Relaxed structures from a DFT study of these cases:
- Ti on In's site near the interface of amorphous Al2O3 on amorphous In3GaZn2O8
- Ti on In's site with added H near the interface of amorphous Al2O3 on amorphous In3GaZn2O8

They can include metastable forms and reference structures, such as a clean host or a free molecule. Learned potentials proposed many of the starting structures, and made any amorphous part.

A periodic cell (Al52Ga10In29O158TiZn20, net moment 1 μB), relaxed in r2SCAN:
270
Lattice="11 0 0 0 11 0 0 0 26.1985" pbc="T T T"
O 7.542 9.482 0.236
O 0.335 10.069 0.202
In 8.229 3.531 0.408
In 2.557 3.76 0.644
O 5.538 7.165 0.608
Zn 6.946 0.245 0.82
Zn 3.596 0.35 0.779
O 9.216 5.2 1.006
Ga 5.727 5.278 1.049
O 5.972 3.199 1.144
In 3.466 7.467 1.11
In 9.394 9.112 1.085
O 1.312 7.735 1.157
O 3.851 5.231 1.417
In 0.089 6.028 1.431
Zn 0.049 2.444 1.624
O 9.182 2.256 1.711
O 3.268 9.682 1.737
O 3.283 2.052 1.905
Zn 1.333 9.72 1.962
O 1.032 4.005 2.273
O 5.842 0.128 2.422
O 9.436 7.503 2.418
O 0.859 0.809 2.551
O 8.842 10.54 2.559
Zn 8.447 5.748 2.717
In 5.325 2.135 2.793
O 6.515 5.64 2.759
O 3.931 7.276 3.172
Zn 4.124 5.206 3.426
Ga 10.318 0.121 3.489
Ga 2.329 1.564 3.47
Zn 8.867 2.756 3.535
O 0.561 6.529 3.626
O 0.226 9.46 3.629
In 4.276 9.476 3.578
O 7.16 1.994 3.933
O 9.43 4.532 4.023
Ga 10.184 7.75 4.132
In 7.256 10.721 4.142
O 4.699 3.536 4.202
O 6.15 8.94 4.205
O 3.534 0.395 4.275
In 0.637 4.454 4.331
Zn 2.304 7.142 4.298
O 10.043 1.524 4.6
In 6.401 6.905 4.589
O 2.65 5.311 4.833
O 1.766 2.6 4.89
O 8.531 7.15 5.029
O 2.939 8.739 5.224
Zn 1.169 9.516 5.367
In 6.308 2.91 5.619
O 8.81 10.191 5.595
O 6.828 5.022 5.716
O 10.841 8.124 5.913
O 6.3 0.526 5.953
Zn 4.272 0.554 6.052
In 8.944 5.028 6.071
In 3.134 3.922 6.208
O 0.094 4.859 6.331
O 5.166 6.973 6.31
In 9.162 1.079 6.469
Zn 1.188 1.596 6.52
O 4.518 2.423 6.642
O 8.125 2.978 6.761
In 8.862 8.44 6.858
O 1.228 10.666 6.866
Zn 0.379 6.589 7.085
In 3.853 8.279 7.131
Zn 5.839 5.505 7.359
O 10.635 1.939 7.548
O 4.299 10.339 7.635
O 2.116 2.861 7.74
O 9.344 6.465 7.674
O 1.775 7.773 7.902
In 6.424 10.808 7.947
O 7.15 8.816 8.032
O 4.151 4.76 8.143
Ga 0.919 9.482 8.212
O 8.334 0.589 8.38
In 3.986 2.599 8.727
O 10.162 9.179 8.805
O 5.913 1.687 8.946
In 7.754 2.787 8.86
O 6.802 4.856 8.983
In 0.375 3.067 9.082
Zn 8.631 5.613 9.26
O 4.338 8.066 9.253
O 9.44 3.87 9.697
O 1.805 9.708 9.835
In 3.936 10.167 9.835
Zn 2.292 7.555 9.866
In 6.507 8.164 9.903
O 3.227 1.136 10.052
In 4.823 5.243 10.121
In 9.266 0.074 10.151
Ga 10.14 8.046 10.341
O 10.806 1.413 10.42
O 1.857 3.747 10.393
O 8.463 7.214 10.428
O 6.002 10.169 10.46
Zn 1.431 0.471 10.645
O 0.54 6.914 10.626
O 4.64 3.277 10.76
O 7.936 1.677 10.881
Zn 5.956 1.714 10.956
O 3.248 6.423 11.203
O 5.893 6.597 11.291
O 9.883 9.523 11.522
Ga 2.993 2.704 11.566
In 9.263 2.94 11.818
In 1.441 5.307 11.84
O 3.595 9.309 11.954
Zn 7.806 6.37 12.135
Ti 4.389 7.604 12.335
O 2.095 1.215 12.354
O 10.87 3.978 12.427
O 7.962 4.522 12.587
Zn 5.708 10.361 12.627
O 5.273 1.207 12.694
O 5.978 8.476 12.836
O 2.871 4.033 12.856
O 9.998 1.394 13.302
Ga 9.914 8.972 13.292
O 8.63 7.621 13.445
Ga 0.808 1.458 13.61
In 2.372 9.595 13.568
O 0.641 8.376 13.713
O 3.649 7.364 13.912
O 0.899 5.673 13.995
Al 10.964 4.218 14.15
Ga 5.882 2.034 14.198
O 5.683 3.883 14.227
Al 7.53 4.196 14.267
Zn 3.872 4.519 14.313
O 7.689 2.399 14.478
In 7.109 8.485 14.609
O 6.433 10.469 14.622
O 1.256 10.968 14.613
O 0.929 2.882 14.752
O 9.427 9.908 14.829
Al 0.726 7.088 14.935
O 9.445 4.481 15.025
In 9.14 1.062 15.211
O 7.28 5.69 15.344
O 3.037 9.323 15.571
O 10.189 7.239 15.836
Al 3.665 7.603 15.838
O 5.241 1.543 15.918
O 4.055 5.74 15.904
Al 8.965 5.942 15.956
O 5.614 7.661 15.951
O 1.946 6.876 16.153
Al 6.167 0.045 16.255
O 3 3.506 16.299
Al 9.76 8.948 16.312
Al 1.836 10.489 16.269
Al 5.773 5.824 16.39
Al 1.236 2.63 16.514
O 8.076 8.449 16.632
O 10.393 2.042 16.701
Al 2.376 5.176 16.676
O 7.837 0.372 16.794
O 2.068 1.118 16.868
Al 4.534 2.845 16.945
O 0.296 9.681 16.931
O 0.636 4.32 17.026
O 5.738 4.155 17.214
Al 9.777 3.567 17.386
O 5.49 9.835 17.356
O 8.878 5.146 17.533
Al 6.532 8.26 17.493
O 8.039 2.866 17.829
O 3.839 7.756 17.839
O 6.606 6.397 17.964
Al 7.258 4.432 18.119
O 2.598 10.223 18.155
Al 7.91 1.21 18.346
O 4.206 2.018 18.448
O 2.534 5.316 18.431
Al 4.104 9.399 18.352
Al 2.537 1.125 18.699
Al 0.829 9.614 18.668
O 1.428 2.581 18.772
Al 2.705 6.968 18.945
Al 1.093 4.382 19.067
O 6.462 0.596 19.166
O 10.196 3.496 19.179
O 1.319 8 19.16
O 6.8 8.551 19.244
O 10.143 9.102 19.271
O 9.329 0.879 19.361
O 0.021 5.765 19.435
O 0.811 0.215 19.529
Al 10.885 1.852 19.514
Al 7.192 6.814 19.691
O 7.485 4.747 19.869
Al 9.419 5.046 19.948
Al 10.646 7.446 19.907
Al 5.066 1.552 19.966
O 8.904 6.821 20.026
O 4.513 9.372 20.135
Al 6.361 10.005 20.298
Al 9.457 10.355 20.267
O 3.334 0.881 20.388
O 3.417 6.794 20.544
O 1.816 4.324 20.886
O 5.911 6.405 20.868
O 5.897 2.845 20.962
O 7.952 10.225 21.076
O 0.431 1.912 21.252
Al 6.111 4.648 21.319
Al 4.807 7.776 21.308
O 5.544 0.38 21.384
Al 0.945 0.202 21.454
O 2.057 9.828 21.533
Al 3.773 10.492 21.486
O 9.816 4.649 21.628
Al 2.918 5.508 21.635
O 0.124 7.443 21.621
O 10.401 10.417 21.729
O 6.147 8.803 21.963
Al 1.346 3.11 22.08
O 4.337 4.584 22.194
Al 6.486 1.688 22.309
Al 1.673 8.168 22.391
Al 0.083 5.77 22.526
O 3.599 8.29 22.582
O 8.148 2.298 22.687
Al 7.527 9.589 22.668
O 7.156 4.864 22.824
O 1.863 6.314 22.797
O 2.738 2.424 22.994
Al 8.791 4.102 22.97
O 0.613 4.057 23.329
O 3.952 10.924 23.294
O 0.995 0.426 23.42
Al 10.429 10.016 23.431
Al 4.115 3.413 23.509
O 8.954 8.915 23.474
O 6.991 0.094 23.563
O 5.559 2.4 23.682
O 9.787 5.899 23.767
Al 2.624 0.873 23.879
O 0.716 8.814 23.858
O 4.965 6.437 24.055
Al 6.513 5.768 24.23
Al 4.103 7.905 24.215
Al 8.53 1.529 24.268
Al 9.209 7.39 24.422
Al 5.379 10.803 24.356
O 9.812 0.336 24.566
O 9.315 3.366 24.596
O 7.51 7.125 24.834
O 5.345 9.097 24.814
Al 0.044 3.856 24.965
O 3.978 3.398 25.29
O 2.777 8.041 25.346
Al 0.507 0.612 25.373
O 2.325 0.626 25.555
Al 5.657 2.59 25.59
O 6.558 4.611 25.568
Al 0.983 8.409 25.627
O 7.436 1.792 25.653
O 5.158 0.771 25.828
O 10.226 7.775 25.801
Al 6.512 8.22 25.829
O 0.43 2.337 25.858
O 0.991 4.962 25.964

A periodic cell (Al52Ga10In29O158TiZn20, charge +1), relaxed in r2SCAN:
270
Lattice="11 0 0 0 11 0 0 0 26.1985" pbc="T T T"
O 0.331 10.074 0.217
O 7.536 9.479 0.255
In 8.246 3.523 0.396
In 2.554 3.763 0.644
O 5.548 7.162 0.631
Zn 6.922 0.237 0.823
Zn 3.587 0.352 0.778
O 9.215 5.193 1.026
Ga 5.731 5.274 1.058
In 3.474 7.465 1.113
In 9.391 9.119 1.09
O 5.971 3.202 1.16
O 1.32 7.738 1.172
O 3.852 5.228 1.428
In 0.081 6.041 1.422
Zn 0.05 2.451 1.622
O 9.185 2.252 1.721
O 3.268 9.688 1.749
O 3.288 2.052 1.917
Zn 1.333 9.721 1.964
O 1.034 4.005 2.283
O 5.839 0.122 2.449
O 9.431 7.507 2.427
O 0.86 0.815 2.561
O 8.841 10.535 2.581
Zn 8.442 5.747 2.723
In 5.325 2.137 2.801
O 6.51 5.639 2.782
O 3.941 7.278 3.181
Zn 4.119 5.201 3.427
Ga 10.321 0.129 3.489
Ga 2.33 1.565 3.474
Zn 8.866 2.756 3.536
O 0.558 6.534 3.636
O 0.227 9.465 3.636
In 4.283 9.483 3.576
O 7.158 1.994 3.945
O 9.426 4.53 4.034
Ga 10.181 7.756 4.134
O 4.692 3.533 4.222
O 6.142 8.947 4.245
In 7.259 10.721 4.155
O 3.53 0.394 4.291
In 0.634 4.461 4.33
Zn 2.305 7.144 4.285
O 10.035 1.52 4.613
In 6.395 6.905 4.591
O 2.649 5.315 4.842
O 1.76 2.6 4.894
O 8.525 7.152 5.037
O 2.938 8.737 5.226
Zn 1.171 9.518 5.365
In 6.312 2.907 5.63
O 8.806 10.189 5.612
O 6.829 5.019 5.726
O 10.835 8.13 5.918
O 6.317 0.532 5.978
Zn 4.289 0.55 6.054
In 8.943 5.032 6.073
In 3.138 3.901 6.187
O 0.091 4.861 6.333
O 5.161 6.961 6.313
In 9.154 1.077 6.478
Zn 1.175 1.599 6.519
O 4.523 2.419 6.652
O 8.126 2.979 6.773
In 8.858 8.436 6.859
O 1.226 10.669 6.864
Zn 0.381 6.592 7.074
In 3.855 8.278 7.12
Zn 5.833 5.494 7.362
O 10.628 1.937 7.558
O 4.304 10.332 7.627
O 2.114 2.864 7.734
O 9.345 6.466 7.678
O 1.775 7.777 7.893
O 7.147 8.803 8.028
In 6.423 10.803 7.976
O 4.15 4.761 8.153
Ga 0.917 9.485 8.205
O 8.336 0.579 8.39
In 3.981 2.604 8.729
O 10.162 9.187 8.8
O 5.92 1.704 8.946
In 7.758 2.791 8.867
O 6.802 4.861 8.987
In 0.378 3.068 9.084
O 4.336 8.061 9.24
Zn 8.632 5.613 9.262
O 9.439 3.87 9.694
O 1.803 9.704 9.828
In 3.933 10.157 9.826
Zn 2.284 7.557 9.854
In 6.502 8.16 9.896
O 3.24 1.122 10.033
In 9.284 0.089 10.149
In 4.814 5.24 10.128
Ga 10.131 8.056 10.334
O 10.828 1.409 10.413
O 1.861 3.763 10.383
O 8.456 7.224 10.416
O 6.008 10.176 10.393
Zn 1.455 0.478 10.642
O 0.526 6.921 10.607
O 4.633 3.274 10.761
Zn 5.953 1.697 10.947
O 7.943 1.674 10.877
O 3.239 6.439 11.193
O 5.886 6.606 11.27
O 9.863 9.534 11.508
Ga 2.988 2.733 11.576
In 9.249 2.943 11.835
In 1.433 5.324 11.836
O 3.596 9.326 11.946
Zn 7.81 6.383 12.13
O 2.101 1.244 12.344
Ti 4.385 7.619 12.325
O 10.87 3.978 12.405
O 7.938 4.53 12.555
O 5.284 1.207 12.687
Zn 5.694 10.367 12.678
O 2.875 4.069 12.85
O 5.985 8.49 12.806
O 10 1.393 13.29
Ga 9.906 8.994 13.288
O 8.624 7.642 13.424
Ga 0.81 1.465 13.604
In 2.377 9.583 13.576
O 0.633 8.385 13.691
O 3.651 7.391 13.903
O 0.883 5.691 13.967
Al 10.959 4.23 14.13
Ga 5.883 2.05 14.194
O 5.678 3.894 14.211
Al 7.528 4.215 14.247
Zn 3.861 4.513 14.336
O 7.694 2.412 14.446
In 7.101 8.473 14.61
O 6.421 10.458 14.627
O 1.269 10.976 14.6
O 0.926 2.896 14.737
O 9.427 9.924 14.824
Al 0.715 7.098 14.922
O 9.426 4.508 14.965
In 9.133 1.076 15.208
O 7.271 5.715 15.321
O 3.035 9.329 15.573
O 10.177 7.251 15.818
Al 3.66 7.611 15.849
O 5.24 1.551 15.906
O 4.052 5.754 15.905
Al 8.961 5.944 15.936
O 5.608 7.672 15.952
O 1.937 6.879 16.135
Al 6.16 0.05 16.258
O 3.001 3.518 16.283
Al 9.755 8.959 16.31
Al 1.835 10.5 16.271
Al 5.773 5.835 16.389
Al 1.227 2.641 16.502
O 8.069 8.467 16.625
O 10.385 2.058 16.685
Al 2.366 5.185 16.678
O 7.83 0.387 16.788
O 2.059 1.132 16.863
Al 4.534 2.854 16.94
O 0.293 9.69 16.926
O 0.632 4.326 17.019
O 5.744 4.162 17.2
Al 9.773 3.564 17.411
O 5.485 9.842 17.36
O 8.873 5.14 17.504
Al 6.531 8.271 17.497
O 8.037 2.867 17.843
O 3.83 7.764 17.838
O 6.609 6.405 17.96
Al 7.258 4.437 18.118
O 2.595 10.234 18.148
Al 7.909 1.21 18.351
O 4.205 2.026 18.441
O 2.529 5.322 18.43
Al 4.099 9.407 18.357
Al 2.534 1.133 18.697
Al 0.825 9.619 18.666
O 1.423 2.586 18.779
Al 2.704 6.972 18.952
Al 1.097 4.385 19.081
O 6.46 0.598 19.17
O 10.193 3.499 19.193
O 1.319 8.005 19.162
O 6.8 8.556 19.247
O 10.141 9.104 19.27
O 9.33 0.878 19.362
O 0.02 5.765 19.445
O 0.812 0.216 19.535
Al 10.885 1.854 19.528
Al 7.194 6.818 19.693
O 7.487 4.757 19.867
Al 10.648 7.45 19.914
Al 5.064 1.559 19.962
Al 9.419 5.051 19.971
O 8.906 6.825 20.034
O 4.512 9.377 20.141
Al 6.362 10.009 20.305
Al 9.456 10.354 20.271
O 3.34 0.886 20.383
O 3.418 6.796 20.548
O 1.823 4.324 20.891
O 5.913 6.412 20.874
O 5.893 2.855 20.961
O 7.953 10.227 21.084
O 0.434 1.911 21.263
Al 6.108 4.657 21.325
Al 4.806 7.782 21.311
O 5.546 0.388 21.393
Al 0.943 0.2 21.459
O 2.063 9.835 21.548
Al 3.777 10.503 21.489
O 9.812 4.651 21.648
Al 2.921 5.512 21.643
O 0.129 7.445 21.627
O 10.402 10.412 21.734
O 6.144 8.811 21.972
Al 1.353 3.109 22.086
O 4.339 4.591 22.208
Al 6.475 1.703 22.303
Al 1.677 8.168 22.399
Al 0.088 5.772 22.541
O 3.6 8.281 22.591
O 8.141 2.287 22.692
Al 7.532 9.585 22.674
O 7.157 4.859 22.832
O 1.866 6.315 22.807
O 2.743 2.418 22.999
Al 8.783 4.075 22.974
O 0.624 4.056 23.334
O 3.956 10.922 23.303
O 0.989 0.425 23.434
Al 10.431 10.012 23.437
Al 4.114 3.413 23.518
O 8.957 8.91 23.484
O 7.006 0.092 23.585
O 5.559 2.399 23.692
O 9.815 5.902 23.797
Al 2.622 0.867 23.884
O 0.718 8.812 23.871
O 4.971 6.435 24.088
Al 6.52 5.763 24.241
Al 4.106 7.903 24.222
Al 8.493 1.481 24.265
Al 9.218 7.389 24.436
Al 5.382 10.802 24.364
O 9.805 0.326 24.576
O 9.311 3.364 24.601
O 7.519 7.118 24.85
O 5.348 9.096 24.826
Al 0.039 3.865 24.963
O 3.978 3.397 25.301
Al 0.5 0.617 25.373
O 2.782 8.045 25.36
O 2.32 0.627 25.563
Al 5.658 2.594 25.6
O 6.563 4.604 25.581
Al 0.988 8.412 25.636
O 7.43 1.787 25.667
O 5.159 0.768 25.842
O 10.231 7.774 25.824
Al 6.514 8.212 25.836
O 0.43 2.345 25.863
O 0.988 4.964 25.973

A periodic cell (Al52Ga10In29O158TiZn20, charge +1), relaxed in HSE06:
270
Lattice="11 0 0 0 11 0 0 0 26.1985" pbc="T T T"
O 0.326 10.058 0.212
O 7.535 9.467 0.251
In 8.252 3.526 0.389
O 5.537 7.181 0.612
In 2.586 3.767 0.653
Zn 6.912 0.223 0.803
Zn 3.589 0.349 0.771
O 9.239 5.175 1.035
Ga 5.744 5.301 1.049
O 5.991 3.204 1.139
In 3.473 7.473 1.102
O 1.317 7.71 1.146
In 9.379 9.093 1.082
O 3.872 5.231 1.422
In 0.099 6.014 1.416
Zn 0.065 2.445 1.604
O 9.196 2.269 1.712
O 3.268 9.682 1.753
O 3.299 2.049 1.919
Zn 1.331 9.706 1.953
O 1.051 4.002 2.282
O 5.85 0.139 2.442
O 9.453 7.501 2.42
O 0.868 0.817 2.56
O 8.853 10.506 2.584
Zn 8.46 5.741 2.724
In 5.359 2.143 2.772
O 6.52 5.674 2.77
O 3.92 7.278 3.162
Zn 4.126 5.184 3.423
Ga 10.334 0.118 3.468
Ga 2.342 1.56 3.475
Zn 8.881 2.732 3.537
O 0.566 6.522 3.63
O 0.243 9.462 3.638
In 4.261 9.463 3.584
O 7.167 1.986 3.946
O 9.434 4.514 4.038
Ga 10.196 7.752 4.125
In 7.256 10.718 4.147
O 4.722 3.511 4.187
O 6.13 8.95 4.215
O 3.491 0.353 4.303
In 0.643 4.458 4.323
Zn 2.315 7.117 4.291
O 10.033 1.481 4.613
In 6.417 6.921 4.592
O 2.671 5.288 4.85
O 1.766 2.597 4.892
O 8.529 7.16 5.023
O 2.936 8.71 5.241
Zn 1.179 9.512 5.381
In 6.309 2.913 5.606
O 8.758 10.196 5.649
O 6.839 5.019 5.714
O 10.821 8.135 5.911
O 6.305 0.535 5.959
Zn 4.296 0.557 6.044
In 8.947 5.019 6.061
In 3.108 3.895 6.222
O 0.092 4.883 6.304
O 5.197 6.984 6.312
In 9.156 1.08 6.481
Zn 1.165 1.602 6.528
O 4.524 2.435 6.639
O 8.1 2.967 6.77
In 8.853 8.429 6.85
O 1.186 10.669 6.879
Zn 0.363 6.604 7.071
In 3.867 8.27 7.119
Zn 5.835 5.485 7.348
O 10.605 2.026 7.511
O 4.338 10.315 7.615
O 9.32 6.453 7.659
O 2.122 2.844 7.759
O 1.775 7.777 7.891
In 6.448 10.809 7.933
O 7.173 8.827 8.048
O 4.151 4.751 8.144
Ga 0.916 9.477 8.218
O 8.347 0.586 8.401
In 4.001 2.581 8.72
O 10.169 9.171 8.812
O 5.936 1.688 8.949
In 7.76 2.786 8.862
O 6.789 4.85 8.984
In 0.362 3.046 9.1
O 4.356 8.056 9.216
Zn 8.617 5.605 9.256
O 9.425 3.856 9.703
O 1.829 9.689 9.822
In 3.956 10.137 9.805
Zn 2.26 7.571 9.864
In 6.497 8.157 9.885
O 3.279 1.087 9.997
In 4.792 5.25 10.112
In 9.28 0.1 10.168
Ga 10.105 8.061 10.345
O 10.862 1.356 10.353
O 1.812 3.799 10.386
O 8.439 7.213 10.418
O 5.997 10.135 10.453
Zn 1.509 0.478 10.635
O 0.503 6.936 10.633
O 4.599 3.287 10.74
Zn 5.941 1.704 10.949
O 7.954 1.684 10.886
O 3.227 6.448 11.179
O 5.86 6.617 11.251
O 9.824 9.534 11.518
Ga 2.953 2.81 11.573
In 1.395 5.35 11.845
In 9.215 2.967 11.866
O 3.58 9.297 11.961
Zn 7.778 6.399 12.146
O 2.099 1.321 12.313
Ti 4.367 7.608 12.333
O 10.849 3.976 12.417
O 7.925 4.544 12.59
Zn 5.703 10.341 12.646
O 5.322 1.194 12.692
O 2.869 4.138 12.843
O 5.947 8.449 12.855
O 10.019 1.409 13.305
Ga 9.887 8.995 13.301
O 8.593 7.665 13.442
Ga 0.833 1.468 13.603
In 2.381 9.502 13.606
O 0.608 8.378 13.718
O 3.626 7.375 13.903
O 0.836 5.697 13.961
Al 10.949 4.218 14.142
Ga 5.895 2.022 14.206
O 5.675 3.865 14.238
Al 7.514 4.202 14.273
O 7.702 2.403 14.444
Zn 3.862 4.49 14.352
In 7.077 8.476 14.631
O 6.422 10.455 14.635
O 1.334 10.974 14.571
O 0.939 2.898 14.743
O 9.444 9.941 14.834
Al 0.693 7.084 14.941
O 9.426 4.49 14.996
In 9.142 1.083 15.211
O 7.269 5.693 15.348
O 3.028 9.3 15.594
O 10.159 7.247 15.836
O 5.252 1.541 15.919
O 4.053 5.744 15.923
Al 3.653 7.587 15.865
Al 8.957 5.93 15.953
O 5.605 7.655 15.966
O 1.931 6.849 16.133
Al 6.172 0.041 16.268
O 3.012 3.509 16.287
Al 9.749 8.962 16.31
Al 1.84 10.495 16.264
Al 5.771 5.824 16.409
Al 1.228 2.636 16.509
O 8.06 8.481 16.624
O 10.386 2.061 16.679
Al 2.371 5.17 16.694
O 7.838 0.396 16.788
O 2.054 1.124 16.864
Al 4.543 2.844 16.948
O 0.298 9.685 16.918
O 0.643 4.317 17.027
O 5.747 4.155 17.221
Al 9.779 3.561 17.414
O 5.489 9.831 17.363
O 8.883 5.136 17.525
Al 6.531 8.26 17.503
O 8.047 2.869 17.85
O 3.823 7.755 17.844
O 6.617 6.397 17.967
Al 7.265 4.435 18.127
O 2.598 10.231 18.146
Al 7.915 1.212 18.351
O 4.207 2.017 18.444
O 2.528 5.316 18.441
Al 4.098 9.398 18.352
Al 2.538 1.126 18.696
Al 0.829 9.615 18.658
O 1.427 2.578 18.776
Al 2.699 6.966 18.958
Al 1.094 4.377 19.083
O 6.465 0.598 19.165
O 10.207 3.496 19.193
O 1.319 8.003 19.159
O 6.793 8.541 19.25
O 10.147 9.101 19.261
O 9.34 0.877 19.354
O 0.025 5.762 19.444
O 0.814 0.209 19.532
Al 10.894 1.849 19.526
Al 7.196 6.808 19.699
O 7.489 4.758 19.873
Al 10.651 7.447 19.908
Al 5.069 1.552 19.963
Al 9.423 5.052 19.961
O 8.91 6.822 20.023
O 4.511 9.375 20.133
Al 6.361 10.004 20.298
Al 9.466 10.353 20.259
O 3.344 0.88 20.379
O 3.423 6.79 20.549
O 1.825 4.322 20.894
O 5.916 6.406 20.881
O 5.894 2.853 20.965
O 7.958 10.223 21.064
O 0.448 1.904 21.257
Al 6.111 4.652 21.334
Al 4.81 7.781 21.305
O 5.551 0.388 21.383
Al 0.949 0.193 21.451
O 2.067 9.831 21.545
Al 3.78 10.498 21.479
O 9.817 4.65 21.636
Al 2.922 5.509 21.645
O 0.132 7.443 21.619
O 10.405 10.412 21.723
O 6.144 8.819 21.956
Al 1.353 3.108 22.084
O 4.337 4.586 22.218
Al 6.487 1.701 22.304
Al 1.676 8.164 22.392
Al 0.085 5.771 22.524
O 3.6 8.278 22.583
O 8.145 2.307 22.696
Al 7.532 9.596 22.655
O 7.157 4.864 22.838
O 1.861 6.313 22.799
O 2.735 2.42 23.01
Al 8.797 4.11 22.983
O 0.615 4.055 23.327
O 3.956 10.928 23.287
O 0.989 0.416 23.424
Al 10.43 10.011 23.423
Al 4.117 3.402 23.519
O 8.953 8.917 23.464
O 7.004 0.098 23.561
O 5.559 2.388 23.69
O 9.788 5.904 23.762
Al 2.619 0.859 23.874
O 0.712 8.808 23.86
O 4.976 6.452 24.084
Al 6.52 5.775 24.239
Al 4.105 7.914 24.215
Al 8.518 1.51 24.259
Al 5.385 10.815 24.339
Al 9.214 7.396 24.411
O 9.808 0.326 24.558
O 9.325 3.368 24.603
O 7.518 7.134 24.831
O 5.348 9.111 24.808
Al 0.061 3.828 24.96
O 3.992 3.391 25.302
Al 0.505 0.592 25.359
O 2.782 8.05 25.354
O 2.322 0.6 25.547
Al 5.667 2.583 25.592
O 6.582 4.638 25.592
Al 0.98 8.406 25.624
O 7.439 1.795 25.651
O 5.168 0.762 25.831
O 0.431 2.311 25.849
O 10.221 7.777 25.8
Al 6.506 8.22 25.812
O 1.004 4.92 25.977
